Relaxed structures from a DFT study of Ag on Sn's site in free-standing monolayer SnO

They can include metastable forms and reference structures, such as a clean host or a free molecule. Learned potentials proposed many of the starting structures, and made any amorphous part.

A slab (AgO50Sn49, charge -1), relaxed in rev-vdW-DF2:
100
Lattice="19.0771 0 0 0 19.0771 0 0 0 18" pbc="T T F"
Sn 2.073 1.849 7.725
Sn 17.011 1.845 7.725
Sn 2 17.27 7.832
Sn 17.085 17.274 7.832
Sn 5.953 1.941 7.882
Sn 13.12 1.935 7.883
Sn 9.535 1.995 7.931
Sn 1.88 5.522 7.879
Sn 17.194 5.516 7.879
Sn 5.702 5.827 7.872
Sn 13.375 5.817 7.871
Sn 9.54 5.96 7.882
Sn 1.742 9.511 7.936
Sn 5.504 9.54 7.903
Sn 13.577 9.541 7.902
Sn 17.325 9.512 7.936
Sn 9.543 9.573 7.876
Sn 9.54 13.138 7.878
Sn 5.615 13.262 7.894
Sn 13.462 13.273 7.894
Sn 1.865 13.53 7.924
Sn 17.21 13.537 7.925
Sn 9.534 17.02 7.921
Sn 5.881 17.112 7.89
Sn 13.192 17.117 7.89
O 0.004 2.087 8.386
O 0.005 17.118 8.707
O 7.499 9.569 8.913
O 11.587 9.569 8.916
O 9.533 19.036 8.946
O 2.124 0.068 9.028
O 16.963 0.068 9.032
O 4.133 1.905 9.027
O 14.946 1.898 9.02
O 5.873 3.942 8.998
O 13.201 3.932 9
O 9.537 4.056 8.991
O 3.792 5.678 9.034
O 15.283 5.666 9.036
O 7.624 5.968 9.032
O 11.456 5.962 9.034
O 1.766 7.463 8.982
O 17.301 7.459 8.979
O 1.763 11.546 8.985
O 17.305 11.551 8.983
O 7.56 13.133 8.985
O 11.518 13.14 8.987
O 9.536 14.98 9.043
O 5.782 15.147 9.036
O 13.292 15.158 9.04
O 4.038 17.202 9.048
O 15.041 17.208 9.041
O 5.996 19.053 8.981
O 13.076 19.052 8.989
O 2.071 3.612 9.071
O 17.009 3.604 9.073
O 19.075 5.393 9.099
O 5.56 7.704 9.132
O 13.52 7.697 9.123
O 3.55 9.507 9.138
O 15.523 9.508 9.147
O 5.51 11.371 9.136
O 13.57 11.379 9.128
O 3.736 13.384 9.123
O 15.339 13.397 9.125
O -0.002 13.618 9.144
O 2.023 15.445 9.116
O 17.059 15.453 9.119
O 7.766 2.011 9.234
O 11.303 2.007 9.233
O 9.543 7.832 9.184
O 9.543 11.321 9.205
O 7.743 17.004 9.195
O 11.325 17.007 9.193
O 19.07 9.502 9.307
Ag 0.006 0.149 9.95
Sn 0.001 3.422 10.059
Sn 3.977 0.028 10.186
Sn 15.104 0.028 10.185
Sn 15.138 3.745 10.207
Sn 3.939 3.755 10.208
Sn 7.685 4.005 10.239
Sn 11.388 4 10.24
Sn 3.652 7.558 10.245
Sn 15.421 7.552 10.244
Sn 7.554 7.777 10.243
Sn 11.531 7.774 10.243
Sn 7.527 11.346 10.236
Sn 11.557 11.35 10.235
Sn 7.645 15.054 10.239
Sn 11.428 15.059 10.24
Sn 0.002 15.569 10.193
Sn 19.072 7.418 10.263
Sn 3.624 11.466 10.27
Sn 15.449 11.473 10.27
Sn 19.073 11.579 10.275
Sn 3.883 15.336 10.257
Sn 15.194 15.346 10.258
Sn 7.738 19.04 10.264
Sn 11.33 19.039 10.265

A slab (AgO50Sn49, charge -2, net moment 1 μB), relaxed in rev-vdW-DF2:
100
Lattice="19.0771 0 0 0 19.0771 0 0 0 18" pbc="T T F"
Sn 16.925 17.007 7.648
Sn 16.956 2.017 7.668
Sn 1.691 1.735 7.913
Sn 13.39 1.982 7.919
Sn 9.465 5.753 7.946
Sn 13.357 5.966 7.939
Sn 5.579 9.526 7.943
Sn 9.29 9.507 7.931
Sn 13.3 13.11 7.944
Sn 9.454 13.303 7.949
Sn 13.352 17.098 7.923
Sn 1.733 17.297 7.883
Sn 5.783 1.79 8.011
Sn 9.722 1.952 7.996
Sn 1.91 5.514 7.965
Sn 5.641 5.495 7.966
Sn 17.239 5.863 7.967
Sn 13.325 9.535 7.978
Sn 2.022 9.558 7.978
Sn 17.389 9.562 8.042
Sn 17.214 13.233 7.959
Sn 1.946 13.573 7.952
Sn 5.702 13.566 7.963
Sn 9.714 17.174 7.999
Sn 5.826 17.307 8.011
O 16.608 19.047 8.269
O 18.795 16.996 8.699
O 18.775 1.998 8.802
O 13.297 0.004 8.872
O 3.817 1.762 9.022
O 13.37 4.09 9.036
O 2.032 7.534 9.011
O 5.586 7.482 8.995
O 11.236 9.514 8.975
O 15.378 9.552 9.028
O 2.057 11.583 9.024
O 5.625 11.568 8.986
O 15.221 13.067 9.033
O 13.304 14.987 9.039
O 3.871 17.3 9.017
O 9.801 0.034 9.124
O 7.839 1.899 9.136
O 15.209 2.073 9.146
O 9.626 3.909 9.147
O 17.036 4.029 9.067
O 7.541 5.622 9.12
O 11.392 5.934 9.061
O 15.271 6.023 9.051
O 9.306 7.644 9.143
O 9.298 11.372 9.119
O 11.342 13.128 9.097
O 0.092 13.429 9.109
O 17.005 15.041 9.096
O 9.612 15.19 9.105
O 15.165 16.978 9.144
O 11.598 2.063 9.239
O 1.846 3.58 9.152
O 5.751 3.627 9.23
O 3.778 5.474 9.192
O 0.088 5.671 9.159
O 7.363 9.506 9.186
O 0.26 9.572 9.249
O 7.575 13.426 9.167
O 3.843 13.603 9.169
O 1.896 15.484 9.159
O 5.818 15.45 9.204
O 7.859 17.23 9.172
O 1.762 19.04 9.186
O 5.902 0.018 9.3
O 17.37 7.716 9.264
O 13.304 7.814 9.301
O 3.834 9.545 9.28
O 13.27 11.256 9.3
O 17.351 11.409 9.274
O 11.567 17.05 9.259
Sn 15.542 19.052 10.126
Sn 18.918 3.614 10.219
Sn 15.236 3.969 10.249
Sn 18.927 15.463 10.195
Sn 11.677 0.02 10.301
Sn 3.736 3.56 10.315
Sn 7.688 3.757 10.329
Sn 11.536 3.993 10.289
Sn 3.803 7.491 10.285
Sn 0.201 7.569 10.338
Sn 7.431 7.552 10.282
Sn 11.304 7.726 10.293
Sn 15.328 7.75 10.333
Sn 11.277 11.313 10.296
Sn 15.304 11.35 10.329
Sn 7.447 11.476 10.286
Sn 0.202 11.56 10.331
Sn 3.837 11.597 10.281
Sn 11.491 15.1 10.293
Sn 15.19 15.093 10.252
Sn 7.716 15.332 10.333
Sn 3.791 15.506 10.304
Ag 18.517 19.008 10.265
Sn 3.641 19.064 10.293
Sn 7.836 0.031 10.352
